Relaxed structures from a DFT study of IrF6 adsorbed on Ir(111) precovered with 5.8 F per nm²

They can include metastable forms and reference structures, such as a clean host or a free molecule. Learned potentials proposed many of the starting structures, and made any amorphous part.

A slab (F12Ir97, net moment 1.5 μB), relaxed in rev-vdW-DF2 with the first 64 atoms held:
109
Lattice="10.9144 0 0 -5.4572 9.4522 0 0 0 27.5" pbc="T T F"
Ir 1.364 0.788 6
Ir 4.093 0.788 6
Ir 6.822 0.788 6
Ir 9.55 0.788 6
Ir 0 3.151 6
Ir 2.729 3.151 6
Ir 5.457 3.151 6
Ir 8.186 3.151 6
Ir -1.364 5.514 6
Ir 1.364 5.514 6
Ir 4.093 5.514 6
Ir 6.822 5.514 6
Ir -2.729 7.877 6
Ir 0 7.877 6
Ir 2.729 7.877 6
Ir 5.457 7.877 6
Ir 0 0 8.228
Ir 2.729 0 8.228
Ir 5.457 0 8.228
Ir 8.186 0 8.228
Ir -1.364 2.363 8.228
Ir 1.364 2.363 8.228
Ir 4.093 2.363 8.228
Ir 6.822 2.363 8.228
Ir -2.729 4.726 8.228
Ir 0 4.726 8.228
Ir 2.729 4.726 8.228
Ir 5.457 4.726 8.228
Ir -4.093 7.089 8.228
Ir -1.364 7.089 8.228
Ir 1.364 7.089 8.228
Ir 4.093 7.089 8.228
Ir 0 1.575 10.456
Ir 2.729 1.575 10.456
Ir 5.457 1.575 10.456
Ir 8.186 1.575 10.456
Ir -1.364 3.938 10.456
Ir 1.364 3.938 10.456
Ir 4.093 3.938 10.456
Ir 6.822 3.938 10.456
Ir -2.729 6.301 10.456
Ir 0 6.301 10.456
Ir 2.729 6.301 10.456
Ir 5.457 6.301 10.456
Ir -4.093 8.665 10.456
Ir -1.364 8.665 10.456
Ir 1.364 8.665 10.456
Ir 4.093 8.665 10.456
Ir 1.364 0.788 12.684
Ir 4.093 0.788 12.684
Ir 6.822 0.788 12.684
Ir 9.55 0.788 12.684
Ir 0 3.151 12.684
Ir 2.729 3.151 12.684
Ir 5.457 3.151 12.684
Ir 8.186 3.151 12.684
Ir -1.364 5.514 12.684
Ir 1.364 5.514 12.684
Ir 4.093 5.514 12.684
Ir 6.822 5.514 12.684
Ir -2.729 7.877 12.684
Ir 0 7.877 12.684
Ir 2.729 7.877 12.684
Ir 5.457 7.877 12.684
Ir -1.355 2.361 14.864
Ir 1.383 2.35 14.897
Ir 4.081 2.351 14.895
Ir 6.818 2.361 14.863
Ir 0.004 4.746 14.901
Ir 2.736 4.738 14.896
Ir 5.463 4.746 14.897
Ir -2.723 4.752 14.901
Ir 1.362 7.083 14.944
Ir 4.105 7.084 14.946
Ir -5.44 9.428 14.923
Ir -0.01 9.428 14.923
Ir 2.731 9.428 14.911
Ir -4.083 7.091 14.969
Ir -1.364 7.09 14.969
Ir -2.724 9.442 14.965
Ir -0.033 1.61 17.048
Ir 5.496 1.608 17.047
Ir 8.189 1.605 17.05
Ir -1.356 3.886 17.049
Ir 1.368 3.916 17.047
Ir 4.113 3.914 17.044
Ir 6.832 3.887 17.048
Ir 2.734 1.614 17.115
Ir -2.718 6.249 17.115
Ir 0.02 6.253 17.111
Ir 2.741 6.265 17.11
Ir 5.461 6.254 17.114
Ir -4.106 8.685 17.109
Ir -1.342 8.682 17.111
Ir 1.385 8.692 17.1
Ir 4.082 8.694 17.099
F 2.736 1.699 19.044
F -2.715 6.184 19.021
F 0.03 6.2 19.029
F 5.458 6.2 19.031
F -4.121 8.707 19.012
F -1.318 8.704 19.014
F 2.741 6.254 19.221
F 1.376 8.724 19.212
F 4.103 8.726 19.212
Ir 2.74 7.879 20.401
F 2.738 9.446 21.431
F 1.408 7.108 21.456
F 4.073 7.11 21.456

A slab (F12Ir97), relaxed in rev-vdW-DF2 with the first 64 atoms held:
109
Lattice="10.9144 0 0 -5.4572 9.4522 0 0 0 27.5" pbc="T T F"
Ir 1.364 0.788 6
Ir 4.093 0.788 6
Ir 6.822 0.788 6
Ir 9.55 0.788 6
Ir 0 3.151 6
Ir 2.729 3.151 6
Ir 5.457 3.151 6
Ir 8.186 3.151 6
Ir -1.364 5.514 6
Ir 1.364 5.514 6
Ir 4.093 5.514 6
Ir 6.822 5.514 6
Ir -2.729 7.877 6
Ir 0 7.877 6
Ir 2.729 7.877 6
Ir 5.457 7.877 6
Ir 0 0 8.228
Ir 2.729 0 8.228
Ir 5.457 0 8.228
Ir 8.186 0 8.228
Ir -1.364 2.363 8.228
Ir 1.364 2.363 8.228
Ir 4.093 2.363 8.228
Ir 6.822 2.363 8.228
Ir -2.729 4.726 8.228
Ir 0 4.726 8.228
Ir 2.729 4.726 8.228
Ir 5.457 4.726 8.228
Ir -4.093 7.089 8.228
Ir -1.364 7.089 8.228
Ir 1.364 7.089 8.228
Ir 4.093 7.089 8.228
Ir 0 1.575 10.456
Ir 2.729 1.575 10.456
Ir 5.457 1.575 10.456
Ir 8.186 1.575 10.456
Ir -1.364 3.938 10.456
Ir 1.364 3.938 10.456
Ir 4.093 3.938 10.456
Ir 6.822 3.938 10.456
Ir -2.729 6.301 10.456
Ir 0 6.301 10.456
Ir 2.729 6.301 10.456
Ir 5.457 6.301 10.456
Ir -4.093 8.665 10.456
Ir -1.364 8.665 10.456
Ir 1.364 8.665 10.456
Ir 4.093 8.665 10.456
Ir 1.364 0.788 12.684
Ir 4.093 0.788 12.684
Ir 6.822 0.788 12.684
Ir 9.55 0.788 12.684
Ir 0 3.151 12.684
Ir 2.729 3.151 12.684
Ir 5.457 3.151 12.684
Ir 8.186 3.151 12.684
Ir -1.364 5.514 12.684
Ir 1.364 5.514 12.684
Ir 4.093 5.514 12.684
Ir 6.822 5.514 12.684
Ir -2.729 7.877 12.684
Ir 0 7.877 12.684
Ir 2.729 7.877 12.684
Ir 5.457 7.877 12.684
Ir 6.813 2.344 14.884
Ir -1.362 2.36 14.866
Ir 1.366 2.367 14.885
Ir 4.096 2.363 14.879
Ir -2.721 4.749 14.901
Ir 0.026 4.74 14.936
Ir 2.739 4.73 14.882
Ir 5.458 4.725 14.885
Ir 1.35 7.098 14.938
Ir 4.11 7.098 14.924
Ir -2.724 9.425 14.935
Ir 2.729 9.426 14.934
Ir 5.462 9.426 14.935
Ir 5.456 0 14.962
Ir -4.088 7.083 14.973
Ir -1.36 7.084 14.973
Ir -0.009 1.609 17.047
Ir 2.699 1.581 17.031
Ir 6.87 3.902 17.032
Ir 2.74 6.288 17.038
Ir 5.45 1.627 17.094
Ir 8.205 1.61 17.054
Ir -1.358 3.887 17.058
Ir 1.404 3.911 17.109
Ir 4.099 3.929 17.096
Ir 5.438 6.232 17.095
Ir -2.732 6.251 17.123
Ir 0.027 6.262 17.119
Ir -4.101 8.681 17.12
Ir -1.365 8.687 17.112
Ir 1.381 8.678 17.115
Ir 4.097 8.671 17.12
F -2.756 6.188 19.032
F 0.066 6.215 19.028
F 4.095 8.64 19.034
F -4.099 8.699 19.029
F -1.366 8.735 19.013
F 1.385 8.721 19.023
F 5.159 2.082 19.074
F 1.985 3.918 19.089
F 5.162 5.768 19.069
Ir 4.108 3.924 19.687
F 3.305 2.534 20.648
F 5.731 3.92 20.619
F 3.311 5.32 20.641

A slab (F12Ir97, net moment 1.5 μB), relaxed in rev-vdW-DF2 with the first 64 atoms held:
109
Lattice="10.9144 0 0 -5.4572 9.4522 0 0 0 27.5" pbc="T T F"
Ir 1.364 0.788 6
Ir 4.093 0.788 6
Ir 6.822 0.788 6
Ir 9.55 0.788 6
Ir 0 3.151 6
Ir 2.729 3.151 6
Ir 5.457 3.151 6
Ir 8.186 3.151 6
Ir -1.364 5.514 6
Ir 1.364 5.514 6
Ir 4.093 5.514 6
Ir 6.822 5.514 6
Ir -2.729 7.877 6
Ir 0 7.877 6
Ir 2.729 7.877 6
Ir 5.457 7.877 6
Ir 0 0 8.228
Ir 2.729 0 8.228
Ir 5.457 0 8.228
Ir 8.186 0 8.228
Ir -1.364 2.363 8.228
Ir 1.364 2.363 8.228
Ir 4.093 2.363 8.228
Ir 6.822 2.363 8.228
Ir -2.729 4.726 8.228
Ir 0 4.726 8.228
Ir 2.729 4.726 8.228
Ir 5.457 4.726 8.228
Ir -4.093 7.089 8.228
Ir -1.364 7.089 8.228
Ir 1.364 7.089 8.228
Ir 4.093 7.089 8.228
Ir 0 1.575 10.456
Ir 2.729 1.575 10.456
Ir 5.457 1.575 10.456
Ir 8.186 1.575 10.456
Ir -1.364 3.938 10.456
Ir 1.364 3.938 10.456
Ir 4.093 3.938 10.456
Ir 6.822 3.938 10.456
Ir -2.729 6.301 10.456
Ir 0 6.301 10.456
Ir 2.729 6.301 10.456
Ir 5.457 6.301 10.456
Ir -4.093 8.665 10.456
Ir -1.364 8.665 10.456
Ir 1.364 8.665 10.456
Ir 4.093 8.665 10.456
Ir 1.364 0.788 12.684
Ir 4.093 0.788 12.684
Ir 6.822 0.788 12.684
Ir 9.55 0.788 12.684
Ir 0 3.151 12.684
Ir 2.729 3.151 12.684
Ir 5.457 3.151 12.684
Ir 8.186 3.151 12.684
Ir -1.364 5.514 12.684
Ir 1.364 5.514 12.684
Ir 4.093 5.514 12.684
Ir 6.822 5.514 12.684
Ir -2.729 7.877 12.684
Ir 0 7.877 12.684
Ir 2.729 7.877 12.684
Ir 5.457 7.877 12.684
Ir 8.185 0.001 14.941
Ir 4.085 2.345 14.896
Ir 6.835 2.348 14.892
Ir 1.379 2.351 14.896
Ir 9.544 2.35 14.894
Ir -2.723 4.747 14.899
Ir 0.004 4.745 14.897
Ir 2.734 4.737 14.889
Ir 5.463 4.726 14.863
Ir -4.067 7.102 14.935
Ir 1.361 7.087 14.943
Ir 4.087 7.096 14.908
Ir -5.442 9.429 14.924
Ir -0.006 9.429 14.931
Ir -1.36 7.09 14.971
Ir -2.722 9.445 14.967
Ir -0.002 1.608 17.046
Ir 5.468 1.612 17.049
Ir -1.345 3.91 17.041
Ir 1.37 3.921 17.045
Ir 6.798 3.937 17.048
Ir 5.458 6.248 17.049
Ir 2.737 1.616 17.113
Ir 8.19 1.608 17.11
Ir 4.121 3.939 17.051
Ir -2.741 6.251 17.116
Ir 0.022 6.255 17.114
Ir 2.766 6.263 17.101
Ir -4.109 8.664 17.111
Ir -1.344 8.679 17.117
Ir 1.379 8.674 17.105
Ir 4.103 8.653 17.097
F 2.725 1.699 19.042
F 8.195 1.663 19.049
F -2.777 6.183 19.033
F 0.038 6.188 19.033
F -4.13 8.663 19.021
F -1.318 8.701 19.02
F 2.808 6.236 19.232
F 1.367 8.664 19.204
F 4.134 8.657 19.207
Ir 2.751 7.857 20.404
F 4.107 7.09 21.442
F 1.431 7.072 21.462
F 2.739 9.403 21.453

A slab (F12Ir97), relaxed in rev-vdW-DF2 with the first 64 atoms held:
109
Lattice="10.9144 0 0 -5.4572 9.4522 0 0 0 27.5" pbc="T T F"
Ir 1.364 0.788 6
Ir 4.093 0.788 6
Ir 6.822 0.788 6
Ir 9.55 0.788 6
Ir 0 3.151 6
Ir 2.729 3.151 6
Ir 5.457 3.151 6
Ir 8.186 3.151 6
Ir -1.364 5.514 6
Ir 1.364 5.514 6
Ir 4.093 5.514 6
Ir 6.822 5.514 6
Ir -2.729 7.877 6
Ir 0 7.877 6
Ir 2.729 7.877 6
Ir 5.457 7.877 6
Ir 0 0 8.228
Ir 2.729 0 8.228
Ir 5.457 0 8.228
Ir 8.186 0 8.228
Ir -1.364 2.363 8.228
Ir 1.364 2.363 8.228
Ir 4.093 2.363 8.228
Ir 6.822 2.363 8.228
Ir -2.729 4.726 8.228
Ir 0 4.726 8.228
Ir 2.729 4.726 8.228
Ir 5.457 4.726 8.228
Ir -4.093 7.089 8.228
Ir -1.364 7.089 8.228
Ir 1.364 7.089 8.228
Ir 4.093 7.089 8.228
Ir 0 1.575 10.456
Ir 2.729 1.575 10.456
Ir 5.457 1.575 10.456
Ir 8.186 1.575 10.456
Ir -1.364 3.938 10.456
Ir 1.364 3.938 10.456
Ir 4.093 3.938 10.456
Ir 6.822 3.938 10.456
Ir -2.729 6.301 10.456
Ir 0 6.301 10.456
Ir 2.729 6.301 10.456
Ir 5.457 6.301 10.456
Ir -4.093 8.665 10.456
Ir -1.364 8.665 10.456
Ir 1.364 8.665 10.456
Ir 4.093 8.665 10.456
Ir 1.364 0.788 12.684
Ir 4.093 0.788 12.684
Ir 6.822 0.788 12.684
Ir 9.55 0.788 12.684
Ir 0 3.151 12.684
Ir 2.729 3.151 12.684
Ir 5.457 3.151 12.684
Ir 8.186 3.151 12.684
Ir -1.364 5.514 12.684
Ir 1.364 5.514 12.684
Ir 4.093 5.514 12.684
Ir 6.822 5.514 12.684
Ir -2.729 7.877 12.684
Ir 0 7.877 12.684
Ir 2.729 7.877 12.684
Ir 5.457 7.877 12.684
Ir 2.723 0.013 14.934
Ir 1.352 2.34 14.919
Ir 4.099 2.36 14.879
Ir 6.852 2.359 14.921
Ir -0.015 4.71 14.897
Ir 2.73 4.723 14.879
Ir 5.46 4.725 14.88
Ir 8.18 4.704 14.933
Ir -4.091 7.11 14.898
Ir -1.359 7.085 14.866
Ir 1.389 7.088 14.932
Ir 4.089 7.111 14.92
Ir 0.027 9.44 14.902
Ir 0.001 0.004 14.975
Ir 8.198 -0.001 14.974
Ir 9.553 2.352 14.976
Ir 5.446 1.548 17.034
Ir 1.354 3.964 17.031
Ir -2.708 6.309 17.05
Ir 5.494 6.297 17.034
Ir 0.033 1.59 17.124
Ir 2.777 1.603 17.09
Ir 8.159 1.585 17.12
Ir 4.096 3.932 17.085
Ir -1.358 3.978 17.125
Ir 6.777 3.959 17.096
Ir 2.744 6.244 17.093
Ir -0.014 6.3 17.05
Ir -4.04 8.638 17.124
Ir -1.346 8.64 17.055
Ir 1.338 8.636 17.126
Ir 4.107 8.628 17.12
F 0.077 1.621 19.024
F 8.113 1.603 19.022
F -1.365 4.048 19.047
F -3.971 8.608 19.045
F 1.284 8.589 19.047
F 4.115 8.575 19.021
F 3.016 2.107 19.068
F 6.22 3.904 19.072
F 3.065 5.783 19.071
Ir 4.099 3.931 19.679
F 4.89 2.524 20.626
F 2.485 3.947 20.625
F 4.919 5.316 20.633

A slab (F12Ir97, net moment 1.5 μB), relaxed in rev-vdW-DF2 with the first 64 atoms held:
109
Lattice="10.9144 0 0 -5.4572 9.4522 0 0 0 27.5" pbc="T T F"
Ir 1.364 0.788 6
Ir 4.093 0.788 6
Ir 6.822 0.788 6
Ir 9.55 0.788 6
Ir 0 3.151 6
Ir 2.729 3.151 6
Ir 5.457 3.151 6
Ir 8.186 3.151 6
Ir -1.364 5.514 6
Ir 1.364 5.514 6
Ir 4.093 5.514 6
Ir 6.822 5.514 6
Ir -2.729 7.877 6
Ir 0 7.877 6
Ir 2.729 7.877 6
Ir 5.457 7.877 6
Ir 0 0 8.228
Ir 2.729 0 8.228
Ir 5.457 0 8.228
Ir 8.186 0 8.228
Ir -1.364 2.363 8.228
Ir 1.364 2.363 8.228
Ir 4.093 2.363 8.228
Ir 6.822 2.363 8.228
Ir -2.729 4.726 8.228
Ir 0 4.726 8.228
Ir 2.729 4.726 8.228
Ir 5.457 4.726 8.228
Ir -4.093 7.089 8.228
Ir -1.364 7.089 8.228
Ir 1.364 7.089 8.228
Ir 4.093 7.089 8.228
Ir 0 1.575 10.456
Ir 2.729 1.575 10.456
Ir 5.457 1.575 10.456
Ir 8.186 1.575 10.456
Ir -1.364 3.938 10.456
Ir 1.364 3.938 10.456
Ir 4.093 3.938 10.456
Ir 6.822 3.938 10.456
Ir -2.729 6.301 10.456
Ir 0 6.301 10.456
Ir 2.729 6.301 10.456
Ir 5.457 6.301 10.456
Ir -4.093 8.665 10.456
Ir -1.364 8.665 10.456
Ir 1.364 8.665 10.456
Ir 4.093 8.665 10.456
Ir 1.364 0.788 12.684
Ir 4.093 0.788 12.684
Ir 6.822 0.788 12.684
Ir 9.55 0.788 12.684
Ir 0 3.151 12.684
Ir 2.729 3.151 12.684
Ir 5.457 3.151 12.684
Ir 8.186 3.151 12.684
Ir -1.364 5.514 12.684
Ir 1.364 5.514 12.684
Ir 4.093 5.514 12.684
Ir 6.822 5.514 12.684
Ir -2.729 7.877 12.684
Ir 0 7.877 12.684
Ir 2.729 7.877 12.684
Ir 5.457 7.877 12.684
Ir 1.368 2.34 14.93
Ir 4.075 2.346 14.896
Ir -1.339 2.351 14.896
Ir 6.825 2.356 14.863
Ir -2.723 4.748 14.896
Ir 0.006 4.744 14.903
Ir 2.734 4.733 14.889
Ir 5.462 4.73 14.862
Ir -4.07 7.106 14.934
Ir 1.36 7.083 14.944
Ir 4.093 7.096 14.909
Ir -0.009 9.429 14.928
Ir 2.73 9.434 14.912
Ir -1.359 7.089 14.97
Ir -5.439 9.449 14.952
Ir -2.721 9.445 14.972
Ir 8.159 1.611 17.047
Ir -1.374 3.914 17.042
Ir 1.383 3.939 17.043
Ir 4.127 3.94 17.049
Ir 5.457 6.246 17.048
Ir -0.024 1.603 17.108
Ir 2.76 1.616 17.113
Ir 5.5 1.612 17.051
Ir 6.809 3.915 17.05
Ir -2.742 6.248 17.114
Ir 0.023 6.256 17.114
Ir 2.767 6.264 17.11
Ir -4.101 8.644 17.112
Ir -1.336 8.677 17.117
Ir 1.388 8.689 17.105
Ir 4.085 8.653 17.093
F -0.07 1.659 19.031
F 2.795 1.685 19.032
F -2.777 6.178 19.032
F 0.037 6.193 19.032
F -4.112 8.623 19.015
F -1.31 8.693 19.019
F 2.803 6.231 19.242
F 1.382 8.703 19.218
F 4.119 8.659 19.205
Ir 2.751 7.859 20.408
F 4.105 7.09 21.446
F 2.747 9.43 21.43
F 1.428 7.094 21.475
